Relaxed structures: Cmce BaB2Se6(001) on Fd-3m Ge(110)

1 cell of BaB2Se6(001) on 2 of Ge(110), with [110] along [1-1-2]; the film is strained by +4.0% and +0.3% in the plane and −0.6% along its normal. The learned potential PET-MAD placed the film on the substrate, for up to three pairs of terminations. DFT then relaxed up to 6 Å on each side of the interface, with the rest of the substrate held and the rest of the film rigid, and the same atoms of each slab alone.

The interface (8 B, 4 Ba, 44 Ge, 4 H and 24 Se atoms), relaxed in r2SCAN+rVV10:
84
Lattice="4.0008 5.658 0 -4.0008 5.658 0 0 0 56" pbc="T T F"
H 0.011 1.942 7.374
H -1.999 5.136 7.371
H 2.002 5.136 7.371
H 0.011 7.6 7.374
Ge 0.004 2.852 8.616
Ge -1.997 4.229 8.616
Ge 2.004 4.229 8.616
Ge 0.004 8.509 8.616
Ge 0.004 1.418 10.588
Ge -1.997 5.659 10.588
Ge 2.004 5.659 10.588
Ge 0.004 7.076 10.588
Ge 0.002 2.829 12.59
Ge -1.998 4.246 12.59
Ge 2.003 4.246 12.59
Ge 0.002 8.487 12.59
Ge 0 1.414 14.591
Ge -2 5.658 14.591
Ge 2 5.658 14.591
Ge 0 7.073 14.591
Ge 0 2.829 16.591
Ge -2 4.244 16.591
Ge 2 4.244 16.591
Ge 0 8.487 16.591
Ge 0 1.414 18.592
Ge -2 5.658 18.592
Ge 2 5.658 18.592
Ge 0 7.073 18.592
Ge 0 2.829 20.592
Ge -2 4.244 20.592
Ge 2 4.244 20.592
Ge 0 8.487 20.592
Ge 0 1.414 22.592
Ge -2 5.658 22.592
Ge 2 5.658 22.592
Ge 0 7.073 22.592
Ge 0.01 8.493 24.543
Ge -0.007 2.849 24.621
Ge 2.016 4.235 24.579
Ge -2.014 4.276 24.643
Ge 2.017 5.722 26.53
Ge -0.027 7.03 26.472
Ge 0.031 1.44 26.659
Ge -2.003 5.609 26.736
Ge 2.082 4.086 28.337
Ge 0.219 8.524 28.338
Ge -0.149 3.09 28.537
Ge -2.088 4.574 29.033
Se -0.365 7.027 30.115
Se 2.467 4.945 30.624
Se 0.378 2.22 30.872
B 1.146 6.435 31.279
B 1.43 3.737 32.06
Se 2.36 7.846 32.203
Se 0.275 5.27 32.736
Ba -3.014 5.258 32.78
Se -1.459 8.466 33.421
Se -2.321 3.428 35.544
Se -0.113 1.086 36.024
Se -0.1 5.811 36.016
Ba 2.427 3.445 36.977
B -1.57 4.747 36.966
B 2.431 7.801 36.991
Se -3.022 5.817 37.929
Se 0.969 6.727 37.942
Se -0.823 3.463 38.419
Se -0.834 9.118 40.651
Se 0.978 5.822 41.146
Se -3.033 6.725 41.135
Ba -1.586 3.457 42.09
B 2.428 4.746 42.106
B -1.573 7.801 42.086
Se -0.095 0.138 43.06
Se -0.112 6.75 43.055
Se 1.671 3.43 43.529
Se -2.09 3.42 45.729
Se -0.07 0.889 46.33
Se -0.072 5.946 46.328
Ba -1.445 9.074 46.921
B -1.434 2.123 47.23
B -1.435 4.713 47.232
Se -2.99 5.587 48.237
Se 1.014 6.905 48.232
Se -0.577 3.418 48.581

The strained slab of Cmce BaB2Se6(001) alone (8 B, 4 Ba and 24 Se atoms), relaxed in r2SCAN+rVV10:
36
Lattice="4.0008 5.658 0 -4.0008 5.658 0 0 0 32" pbc="T T F"
Se -0.608 9.004 6.986
Se 0.987 5.544 7.317
Se -3.012 6.806 7.319
B 2.526 4.64 8.329
B -1.474 7.711 8.33
Ba -1.477 3.347 8.609
Se -0.099 0.205 9.23
Se -0.096 6.489 9.23
Se 1.826 3.347 9.819
Se -2.345 3.358 12.005
Se -0.137 1.015 12.486
Se -0.124 5.74 12.477
B -1.593 4.676 13.428
Ba -1.598 9.033 13.439
B 2.407 7.731 13.453
Se -3.045 5.746 14.391
Se 0.945 6.656 14.404
Se -0.846 3.392 14.88
Se -0.858 9.047 17.113
Se 0.954 5.751 17.608
Se -3.057 6.654 17.597
B -1.597 7.73 18.548
Ba -1.61 3.386 18.552
B 2.405 4.675 18.568
Se 3.882 5.725 19.521
Se -0.136 6.679 19.517
Se 1.647 3.359 19.991
Se -2.114 3.349 22.191
Se -0.094 0.818 22.792
Se -0.096 5.875 22.79
Ba -1.468 9.003 23.383
B -1.459 4.643 23.694
B 2.543 7.71 23.692
Se -3.013 5.516 24.699
Se 0.991 6.834 24.694
Se -0.601 3.347 25.043
